Relaxed structures: Fm-3m CoSi2(111) on I4/mmm NbGa3(001)

6 cells of CoSi2(111) on 5 of NbGa3(001), with [10-1] along [100]; the film is strained by +0.7% and −3.1% in the plane and +1.2% along its normal. The learned potential PET-MAD placed the film on the substrate, for up to three pairs of terminations. DFT then relaxed up to 6 Å on each side of the interface, with the rest of the substrate held and the rest of the film rigid, and the same atoms of each slab alone.

The interface (24 Co, 45 Ga, 15 Nb and 48 Si atoms), relaxed in r2SCAN+rVV10:
132
Lattice="3.7789 0 0 0 18.8946 0 0 0 38.4" pbc="T T F"
Ga 1.885 0.005 7.364
Ga 0.001 1.897 7.377
Ga 1.885 3.784 7.364
Ga 0.001 5.676 7.377
Ga 1.885 7.563 7.364
Ga 0.001 9.454 7.377
Ga 1.885 11.342 7.364
Ga 0.001 13.233 7.377
Ga 1.885 15.121 7.364
Ga 0.001 17.012 7.377
Ga 1.895 1.889 9.537
Ga 1.895 5.668 9.537
Ga 1.895 9.447 9.537
Ga 1.895 13.226 9.537
Ga 1.895 17.005 9.537
Nb 0.003 3.777 9.698
Nb 0.003 7.556 9.698
Nb 0.003 11.335 9.698
Nb 0.003 15.114 9.698
Nb 0.003 18.893 9.698
Ga 1.891 0.002 11.797
Ga 0.003 1.89 11.797
Ga 1.891 3.781 11.797
Ga 0.003 5.668 11.797
Ga 1.891 7.56 11.797
Ga 0.003 9.447 11.797
Ga 1.891 11.339 11.797
Ga 0.003 13.226 11.797
Ga 1.891 15.118 11.797
Ga 0.003 17.005 11.797
Ga 3.775 7.563 13.929
Ga 0.007 18.892 13.95
Nb 1.897 1.894 13.975
Ga 0.004 3.781 13.994
Nb 1.889 5.671 13.959
Nb 1.884 9.468 13.966
Ga 3.773 11.372 13.966
Ga 3.777 15.112 14.001
Nb 1.883 13.257 14.091
Nb 1.893 16.982 14.062
Ga 1.944 0.104 16.137
Ga 3.773 5.686 16.149
Ga 1.883 7.535 16.072
Ga 3.766 9.461 16.085
Ga 0.028 1.954 16.189
Ga 1.905 3.803 16.172
Ga 1.873 11.329 16.192
Ga 0.018 17.016 16.18
Ga 3.763 13.19 16.298
Ga 1.883 15.063 16.323
Nb 3.766 7.591 18.221
Ga 1.868 9.368 18.211
Nb 0.08 0.041 18.256
Nb 0.011 3.89 18.285
Ga 1.947 17.091 18.253
Nb 3.732 11.263 18.364
Ga 1.885 5.801 18.481
Ga 1.951 1.868 18.61
Ga 1.818 13.157 18.677
Nb 3.735 15.149 18.75
Si 2 3.697 20.237
Si 3.746 6.463 20.459
Si 1.753 10.027 20.485
Si 3.646 12.971 20.477
Si 1.634 16.239 20.537
Si 3.218 0.584 20.584
Co 1.846 7.707 20.82
Co 1.736 14.144 21.046
Co 3.513 17.289 20.967
Co 1.328 1.678 21.195
Co 0.129 4.381 21.199
Co 3.651 10.94 21.261
Si 3.687 8.757 21.835
Si 3.592 15.155 21.948
Si 1.558 18.338 21.942
Si 1.902 5.611 21.952
Si 1.756 12.006 22.018
Si 3.251 2.485 22.118
Si 1.754 7.785 23.323
Si 1.696 14.114 23.437
Si 3.513 17.261 23.389
Si 1.515 1.507 23.548
Si 3.655 4.633 23.496
Si 3.611 10.948 23.511
Co 1.756 5.695 24.208
Co 3.63 8.777 24.151
Co 3.579 15.145 24.203
Co 1.635 18.265 24.191
Co 3.424 2.52 24.3
Co 1.716 12.003 24.271
Si 1.724 9.825 25.007
Si 3.598 13.023 25.048
Si 1.682 16.155 25.045
Si 3.523 0.371 25.067
Si 1.585 3.574 25.074
Si 3.632 6.7 25.051
Si 3.568 2.541 26.542
Si 1.678 5.69 26.542
Si 3.568 8.839 26.542
Si 1.678 11.988 26.542
Si 3.568 15.137 26.542
Si 1.678 18.286 26.542
Co 3.566 0.41 27.342
Co 1.676 3.559 27.342
Co 3.566 6.709 27.342
Co 1.676 9.858 27.342
Co 3.566 13.007 27.342
Co 1.676 16.156 27.342
Si 1.678 1.434 28.143
Si 3.568 4.583 28.143
Si 1.678 7.732 28.143
Si 3.568 10.881 28.143
Si 1.678 14.03 28.143
Si 3.568 17.179 28.143
Si 3.565 0.414 29.638
Si 1.676 3.563 29.638
Si 3.565 6.712 29.638
Si 1.676 9.861 29.638
Si 3.565 13.01 29.638
Si 1.676 16.159 29.638
Co 1.675 1.44 30.449
Co 3.564 4.589 30.449
Co 1.675 7.738 30.449
Co 3.564 10.887 30.449
Co 1.675 14.037 30.449
Co 3.564 17.186 30.449
Si 3.564 2.468 31.091
Si 1.675 5.617 31.091
Si 3.564 8.767 31.091
Si 1.675 11.916 31.091
Si 3.564 15.065 31.091
Si 1.675 18.214 31.091

The strained slab of Fm-3m CoSi2(111) alone (24 Co and 48 Si atoms), relaxed in r2SCAN+rVV10:
72
Lattice="3.7789 0 0 0 18.8946 0 0 0 24" pbc="T T F"
Si 3.563 0.472 6.659
Si 1.673 3.621 6.659
Si 3.563 6.77 6.659
Si 1.673 9.919 6.659
Si 3.563 13.068 6.66
Si 1.673 16.217 6.659
Co 1.673 1.5 7.346
Co 3.562 4.649 7.346
Co 1.673 7.798 7.346
Co 3.563 10.947 7.346
Co 1.673 14.096 7.346
Co 3.563 17.245 7.346
Si 3.563 2.529 8.151
Si 1.673 5.678 8.151
Si 3.563 8.827 8.151
Si 1.673 11.976 8.151
Si 3.563 15.125 8.151
Si 1.673 18.274 8.151
Si 1.673 1.525 9.637
Si 3.563 4.674 9.637
Si 1.673 7.823 9.637
Si 3.563 10.972 9.637
Si 1.673 14.121 9.637
Si 3.563 17.271 9.637
Co 3.563 2.547 10.451
Co 1.673 5.696 10.451
Co 3.563 8.845 10.451
Co 1.673 11.994 10.451
Co 3.563 15.143 10.451
Co 1.673 18.292 10.451
Si 3.563 0.414 11.25
Si 1.673 3.563 11.25
Si 3.563 6.712 11.25
Si 1.673 9.861 11.25
Si 3.563 13.01 11.25
Si 1.673 16.159 11.25
Si 3.563 2.548 12.747
Si 1.674 5.697 12.747
Si 3.563 8.846 12.747
Si 1.674 11.995 12.747
Si 3.563 15.144 12.747
Si 1.674 18.294 12.747
Co 3.561 0.418 13.547
Co 1.672 3.567 13.547
Co 3.561 6.716 13.547
Co 1.672 9.865 13.547
Co 3.561 13.014 13.547
Co 1.672 16.163 13.547
Si 1.674 1.441 14.348
Si 3.563 4.59 14.348
Si 1.674 7.739 14.348
Si 3.563 10.889 14.348
Si 1.674 14.038 14.348
Si 3.563 17.187 14.348
Si 3.561 0.421 15.843
Si 1.671 3.57 15.843
Si 3.561 6.719 15.843
Si 1.671 9.868 15.843
Si 3.561 13.017 15.843
Si 1.671 16.167 15.843
Co 1.67 1.447 16.654
Co 3.56 4.597 16.654
Co 1.67 7.746 16.654
Co 3.56 10.895 16.654
Co 1.67 14.044 16.654
Co 3.56 17.193 16.654
Si 3.56 2.476 17.295
Si 1.67 5.625 17.295
Si 3.56 8.774 17.295
Si 1.67 11.923 17.295
Si 3.56 15.072 17.295
Si 1.67 18.221 17.295

The interface (24 Co, 45 Ga, 15 Nb and 48 Si atoms), relaxed in r2SCAN+rVV10:
132
Lattice="3.7789 0 0 0 18.8946 0 0 0 38.4" pbc="T T F"
Ga 0.009 3.772 7.332
Ga 0.009 7.551 7.332
Ga 0.009 11.33 7.332
Ga 0.009 15.109 7.332
Ga 0.009 18.888 7.332
Nb 1.894 1.888 7.807
Nb 1.894 5.667 7.807
Nb 1.894 9.446 7.807
Nb 1.894 13.225 7.807
Nb 1.894 17.004 7.807
Ga 1.894 -0.001 9.841
Ga 0.004 1.89 9.841
Ga 1.894 3.778 9.841
Ga 0.004 5.669 9.841
Ga 1.894 7.557 9.841
Ga 0.004 9.448 9.841
Ga 1.894 11.336 9.841
Ga 0.004 13.226 9.841
Ga 1.894 15.115 9.841
Ga 0.004 17.005 9.841
Ga 1.893 1.888 11.956
Ga 1.893 5.667 11.956
Ga 1.893 9.446 11.956
Ga 1.893 13.225 11.956
Ga 1.893 17.004 11.956
Nb 0.002 -0.001 12.095
Nb 0.002 3.778 12.095
Nb 0.002 7.557 12.095
Nb 0.002 11.336 12.095
Nb 0.002 15.115 12.095
Ga 1.9 0.004 14.221
Ga 0.007 1.88 14.217
Ga 1.886 3.771 14.205
Ga 3.77 5.663 14.199
Ga 1.893 7.556 14.2
Ga 0.007 9.45 14.204
Ga 1.897 11.339 14.204
Ga 0.008 13.236 14.203
Ga 1.897 15.12 14.201
Ga 0.007 17.015 14.212
Ga 3.778 3.793 16.34
Ga 3.771 7.573 16.318
Ga 0.028 11.328 16.346
Ga 0.016 15.114 16.375
Ga 0.017 0.011 16.454
Nb 1.912 1.895 16.493
Nb 1.855 5.7 16.473
Nb 1.926 9.462 16.502
Nb 1.898 13.211 16.464
Nb 1.911 17.002 16.453
Ga 1.918 3.796 18.423
Ga 0.051 13.236 18.43
Ga 1.772 7.576 18.49
Ga 3.721 16.995 18.484
Ga 0.042 9.426 18.581
Ga 1.999 11.374 18.638
Ga 1.905 18.816 18.61
Ga 0.149 1.898 18.723
Ga 3.639 5.67 18.687
Ga 1.854 15.101 18.688
Si 0.979 4.216 20.623
Si 2.807 7.363 20.637
Si 0.772 10.616 20.648
Si 2.967 13.742 20.632
Si 2.623 1.085 20.745
Si 0.814 16.855 20.707
Co 0.882 8.445 21.094
Co 2.889 5.26 21.237
Co 2.655 11.617 21.237
Co 1.096 14.717 21.232
Co 0.73 2.12 21.288
Co 2.68 17.862 21.314
Si 2.746 9.469 22.04
Si 0.793 0.006 22.136
Si 2.669 3.165 22.125
Si 0.968 6.316 22.063
Si 0.817 12.617 22.12
Si 2.908 15.737 22.12
Si 0.878 8.447 23.513
Si 0.831 2.141 23.613
Si 2.8 5.299 23.576
Si 2.741 11.592 23.579
Si 0.942 14.734 23.593
Si 2.733 17.879 23.62
Co 0.908 6.341 24.331
Co 2.767 9.456 24.307
Co 0.846 0.013 24.386
Co 2.728 3.181 24.377
Co 0.858 12.606 24.364
Co 2.822 15.749 24.369
Si 2.741 1.047 25.181
Si 0.848 4.213 25.175
Si 2.79 7.346 25.18
Si 0.876 10.471 25.174
Si 2.756 13.623 25.192
Si 0.915 16.774 25.187
Si 0.877 0.027 26.673
Si 2.766 3.176 26.673
Si 0.877 6.325 26.673
Si 2.766 9.474 26.673
Si 0.877 12.623 26.673
Si 2.766 15.772 26.673
Co 2.764 1.046 27.473
Co 0.875 4.195 27.473
Co 2.764 7.344 27.473
Co 0.875 10.493 27.473
Co 2.764 13.642 27.473
Co 0.875 16.791 27.473
Si 0.877 2.069 28.274
Si 2.766 5.218 28.274
Si 0.877 8.367 28.274
Si 2.766 11.516 28.274
Si 0.877 14.665 28.274
Si 2.766 17.814 28.274
Si 2.764 1.049 29.769
Si 0.874 4.198 29.769
Si 2.764 7.347 29.769
Si 0.874 10.496 29.769
Si 2.764 13.645 29.769
Si 0.874 16.794 29.769
Co 0.873 2.075 30.58
Co 2.763 5.224 30.58
Co 0.873 8.374 30.58
Co 2.763 11.523 30.58
Co 0.873 14.672 30.58
Co 2.763 17.821 30.58
Si 2.763 3.103 31.221
Si 0.873 6.253 31.221
Si 2.763 9.402 31.221
Si 0.873 12.551 31.221
Si 2.763 15.7 31.221
Si 0.873 18.849 31.221
